Relaxed surfaces of NiPd (R-3m)

Miller indices refer to the conventional cell with roughly a = 2.6 Å, c = 25.6 Å. A slab's termination, or an adsorbate's site, needn't be the most stable one. Unless it was free, the lattice is the bulk crystal's, which may come from another functional.

A (0001) slab (4 Ni and 4 Pd atoms, net moment 4.7 μB), relaxed in r2SCAN:
8
Lattice="2.6666 0 0 -1.3333 2.3094 0 0 0 28.7671" pbc="T T F"
Pd 0 0 7.146
Ni 0 1.54 9.222
Ni 1.333 0.77 11.095
Pd 0 0 13.203
Pd 0 1.54 15.564
Ni 1.333 0.77 17.672
Ni 0 0 19.545
Pd 0 1.54 21.621

A (0001) slab with O added as an adsorbate (28 Ni, 1 O and 28 Pd atoms, net moment 30.7 μB), relaxed in r2SCAN with the first 28 atoms held:
57
Lattice="-1.3333 6.9282 0 -6.6666 2.3094 0 0 0 28.7671" pbc="T T F"
Pd 0 0 5.896
Pd -4 2.309 5.896
Pd -1.333 2.309 5.896
Pd -5.333 4.619 5.896
Pd -2.667 4.619 5.896
Pd -6.667 6.928 5.896
Pd -4 6.928 5.896
Ni -2.667 1.54 7.972
Ni -6.667 3.849 7.972
Ni -4 3.849 7.972
Ni -1.333 3.849 7.972
Ni -5.333 6.158 7.972
Ni -2.667 6.158 7.972
Ni -6.667 8.468 7.972
Ni -1.333 0.77 9.845
Ni -5.333 3.079 9.845
Ni -2.667 3.079 9.845
Ni -6.667 5.389 9.845
Ni -4 5.389 9.845
Ni -1.333 5.389 9.845
Ni -5.333 7.698 9.845
Pd 0 0 11.953
Pd -4 2.309 11.953
Pd -1.333 2.309 11.953
Pd -5.333 4.619 11.953
Pd -2.667 4.619 11.953
Pd -6.667 6.928 11.953
Pd -4 6.928 11.953
Pd -2.666 1.539 14.321
Pd -6.667 3.849 14.321
Pd -4 3.849 14.319
Pd -1.334 3.85 14.326
Pd -5.334 6.158 14.326
Pd -2.666 6.159 14.321
Pd -6.666 8.468 14.326
Ni -1.333 0.77 16.439
Ni -5.33 3.1 16.429
Ni -2.686 3.071 16.429
Ni -6.669 5.383 16.434
Ni -3.983 5.376 16.429
Ni -1.337 5.394 16.434
Ni -5.327 7.698 16.434
Ni -6.654 2.314 18.3
Ni -3.976 2.293 18.313
Ni -1.344 2.318 18.3
Ni -5.359 4.607 18.313
Ni -2.664 4.647 18.313
Ni -6.667 6.928 18.294
Ni -4.002 6.915 18.3
Pd -4 3.849 20.346
Pd -2.684 1.549 20.441
Pd -6.65 3.86 20.441
Pd -1.335 3.867 20.37
Pd -5.348 6.148 20.37
Pd -2.666 6.139 20.441
Pd -6.65 8.46 20.37
O -1.333 0.77 21.741

A (0001) slab with O added as an adsorbate (28 Ni, 1 O and 28 Pd atoms, net moment 31 μB), relaxed in r2SCAN with the first 28 atoms held:
57
Lattice="-1.3333 6.9282 0 -6.6666 2.3094 0 0 0 28.7671" pbc="T T F"
Pd 0 0 5.896
Pd -4 2.309 5.896
Pd -1.333 2.309 5.896
Pd -5.333 4.619 5.896
Pd -2.667 4.619 5.896
Pd -6.667 6.928 5.896
Pd -4 6.928 5.896
Ni -2.667 1.54 7.972
Ni -6.667 3.849 7.972
Ni -4 3.849 7.972
Ni -1.333 3.849 7.972
Ni -5.333 6.158 7.972
Ni -2.667 6.158 7.972
Ni -6.667 8.468 7.972
Ni -1.333 0.77 9.845
Ni -5.333 3.079 9.845
Ni -2.667 3.079 9.845
Ni -6.667 5.389 9.845
Ni -4 5.389 9.845
Ni -1.333 5.389 9.845
Ni -5.333 7.698 9.845
Pd 0 0 11.953
Pd -4 2.309 11.953
Pd -1.333 2.309 11.953
Pd -5.333 4.619 11.953
Pd -2.667 4.619 11.953
Pd -6.667 6.928 11.953
Pd -4 6.928 11.953
Pd -2.666 1.539 14.323
Pd -6.666 3.849 14.322
Pd -4 3.849 14.323
Pd -1.333 3.849 14.323
Pd -5.333 6.158 14.325
Pd -2.667 6.159 14.322
Pd -6.667 8.467 14.322
Ni -1.334 0.783 16.437
Ni -5.321 3.073 16.437
Ni -2.667 3.079 16.435
Ni -6.668 5.388 16.432
Ni -3.998 5.387 16.432
Ni -1.344 5.381 16.437
Ni -5.333 7.7 16.432
Ni 0 0 18.286
Ni -4.005 2.28 18.315
Ni -1.306 2.32 18.315
Ni -5.365 4.612 18.308
Ni -2.69 4.638 18.315
Ni -3.978 6.904 18.308
Ni -6.657 6.959 18.308
Pd -2.676 1.543 20.367
Pd -1.332 3.839 20.367
Pd -3.992 3.855 20.367
Pd -5.333 6.158 20.357
Pd -6.667 3.872 20.465
Pd -2.686 6.146 20.465
Pd -6.646 8.457 20.465
O 0 0 21.764
